Relaxed point defects in Li3Ga3N4 (I-42m)

Each is one defect in a periodic cell, named by the atoms that it adds and removes. Nearby atoms may have rearranged, and its site needn't be the most stable one. Unless it was free, the lattice is the bulk crystal's, which may come from another functional.

One interstitial Li atom (Ga60Li61N80, charge +1), relaxed in r2SCAN:
201
Lattice="9.1901 4.595 -9.4209 4.595 -9.1901 -9.4209 -4.595 9.1901 -9.4209" pbc="T T T"
N 8.084 5.712 -24.728
Li 4.612 2.3 -23.556
Li 6.904 2.307 -23.556
Li 9.206 2.301 -23.552
Li 6.897 4.608 -23.552
Li 6.892 6.892 -23.556
N 5.716 1.119 -22.381
N 10.31 1.113 -22.378
N 8.083 3.484 -22.386
N 5.708 5.711 -22.381
Ga 6.902 -0.004 -21.196
Ga 4.591 2.304 -21.195
Ga 9.192 2.296 -21.198
Ga 6.893 4.594 -21.199
Ga 4.596 6.895 -21.2
N 10.376 -1.184 -20.019
N 3.408 1.183 -20.019
N 8.008 1.184 -20.017
N 5.78 3.407 -20.017
N 3.414 5.773 -20.016
N 8.003 5.781 -20.017
N 5.782 8.003 -20.017
Ga 11.488 -2.298 -18.853
Li 9.181 4.594 -18.856
Ga 2.308 6.88 -18.852
Li 4.603 9.189 -18.857
Ga 6.893 -2.292 -18.846
Li 9.19 -2.294 -18.847
Li 2.295 -0.002 -18.843
Li 4.595 -0.001 -18.846
Li 6.894 0 -18.843
Li 9.192 0 -18.844
Ga 2.298 2.291 -18.846
Li 4.597 2.29 -18.843
Ga 6.893 2.294 -18.848
Li 9.193 2.296 -18.845
Li 2.307 4.58 -18.849
Li 4.6 4.587 -18.843
Li 6.894 4.591 -18.845
Li 4.607 6.88 -18.849
Ga 6.893 6.892 -18.847
Li 6.89 9.192 -18.845
Li 4.592 11.487 -18.845
N 10.379 -3.409 -17.675
N 3.406 -1.183 -17.675
N 8.006 -1.187 -17.673
N 1.184 1.185 -17.673
N 5.784 1.181 -17.675
N 10.384 1.19 -17.67
N 3.416 3.398 -17.675
N 8.006 3.401 -17.676
N 1.2 5.753 -17.685
N 5.79 5.773 -17.674
N 3.436 7.991 -17.686
N 5.779 10.382 -17.676
N 3.401 12.593 -17.67
Ga 11.507 -4.571 -16.493
Ga 4.587 -2.291 -16.49
Ga 9.184 -2.305 -16.491
Ga 2.305 0.008 -16.49
Ga 6.886 -0.01 -16.491
Ga 11.47 -0.025 -16.493
Ga 0.007 2.304 -16.49
Ga 4.604 2.289 -16.49
Ga 9.168 2.275 -16.492
Ga 2.322 4.568 -16.488
Ga 6.899 4.586 -16.489
Ga 4.623 6.872 -16.487
Ga 2.446 9.188 -16.49
Ga 6.887 9.197 -16.489
Ga 4.619 11.509 -16.492
N 1.086 8.104 -15.355
N 10.31 -5.68 -15.297
N 3.483 -3.484 -15.307
N 8.073 -3.485 -15.303
N 1.118 -1.105 -15.307
N 5.703 -1.113 -15.305
N 10.296 -1.117 -15.308
N 3.487 1.113 -15.305
N 8.072 1.105 -15.307
N 1.117 3.484 -15.303
N 5.707 3.484 -15.308
N 3.487 5.705 -15.311
N 8.077 5.708 -15.303
N 5.708 8.077 -15.304
N 3.51 10.311 -15.297
Li 2.292 6.899 -14.154
Ga 4.594 -4.595 -14.134
Li 6.889 -4.602 -14.135
Ga 9.185 -4.582 -14.116
Li 2.302 -2.297 -14.135
Li 4.595 -2.299 -14.137
Li 6.89 -2.299 -14.132
Li 9.187 -2.295 -14.136
Ga 0.003 0.001 -14.136
Li 2.301 0.002 -14.137
Ga 4.595 -0.001 -14.132
Li 6.889 -0.003 -14.138
Ga 9.187 -0.002 -14.136
Li 11.483 -0.015 -14.131
Li 0.002 2.293 -14.136
Li 2.3 2.297 -14.132
Li 4.594 2.298 -14.137
Li 6.887 2.296 -14.135
Li 9.172 2.293 -14.131
Ga 0.005 4.581 -14.116
Li 2.3 4.599 -14.135
Ga 4.596 4.594 -14.134
Li 6.885 4.594 -14.133
Ga 9.175 4.598 -14.116
Li -0.02 6.889 -14.134
Li 4.592 6.891 -14.134
Li 6.892 6.892 -14.127
Ga 0 9.19 -14.069
Li 2.3 9.203 -14.137
Ga 4.61 9.186 -14.116
N 3.486 -5.707 -12.96
N 8.078 -5.716 -12.97
N 5.707 -3.488 -12.964
N 3.483 -1.113 -12.96
N 8.079 -1.112 -12.964
N 1.111 1.11 -12.964
N 5.707 1.112 -12.96
N 10.297 1.11 -12.965
N -1.112 3.477 -12.96
N 3.483 3.486 -12.964
N 8.07 3.481 -12.958
N 1.112 5.715 -12.97
N 5.704 5.706 -12.96
N -1.121 8.069 -12.96
N 3.478 8.08 -12.969
Ga 4.597 -6.893 -11.78
Ga 2.302 -4.597 -11.776
Ga 6.89 -4.601 -11.781
Ga 4.596 -2.307 -11.786
Ga 2.29 -0.002 -11.785
Ga 6.9 0 -11.786
Ga 0 2.294 -11.779
Ga 4.595 2.306 -11.786
Ga 9.189 2.298 -11.777
Ga -2.298 4.595 -11.778
Ga 2.3 4.6 -11.781
Ga 6.888 4.596 -11.776
Ga 0.005 6.885 -11.773
Ga 4.594 6.892 -11.78
Ga -2.307 9.193 -11.774
N 5.784 -5.787 -10.598
N 3.415 -3.404 -10.587
N 1.192 -1.183 -10.589
N 5.795 -1.201 -10.604
N 3.395 1.2 -10.605
N 7.998 1.183 -10.589
N 1.181 3.417 -10.594
N 5.775 3.404 -10.588
N -1.186 5.782 -10.596
N 3.406 5.786 -10.599
N 8.004 5.778 -10.599
N -3.413 8.005 -10.596
N 1.187 8.006 -10.598
Li 4.594 -0.002 -9.609
Li 4.595 -6.898 -9.426
Li 2.299 -4.594 -9.425
Li 4.597 -4.608 -9.436
Ga 2.302 -2.294 -9.424
Li 4.607 -2.302 -9.427
Li 2.294 0.014 -9.427
Li 6.893 -0.015 -9.428
Li -0.013 2.307 -9.428
Ga 2.287 2.309 -9.431
Li 4.582 2.297 -9.428
Ga 6.888 2.293 -9.424
Li -0.006 4.601 -9.422
Li 2.287 4.609 -9.429
Li 4.593 4.606 -9.437
Li 6.891 4.593 -9.425
Li 9.187 4.593 -9.423
Ga -2.297 6.895 -9.427
Li -0.002 6.898 -9.422
N 3.407 -5.783 -8.254
N 1.159 1.197 -8.265
N -1.194 3.415 -8.253
N 3.396 3.435 -8.264
N 1.179 5.79 -8.254
N 3.425 -1.172 -8.235
N 5.767 1.171 -8.234
Li 4.595 0 -7.221
Ga 4.599 -2.445 -7.067
Ga 2.151 0.001 -7.068
Ga -0.027 2.317 -7.067
Ga 4.593 2.445 -7.068
Ga 2.274 4.621 -7.067
N 3.475 -3.511 -5.876
N 1.085 -1.121 -5.876
N 3.509 1.085 -5.934
N 1.107 3.485 -5.891
Li 2.285 -2.309 -4.715
Li 2.294 -0.019 -4.714
Li 0.002 2.298 -4.713
Li 2.303 2.289 -4.735
Li -2.291 4.594 -4.712
N 1.118 1.109 -3.549
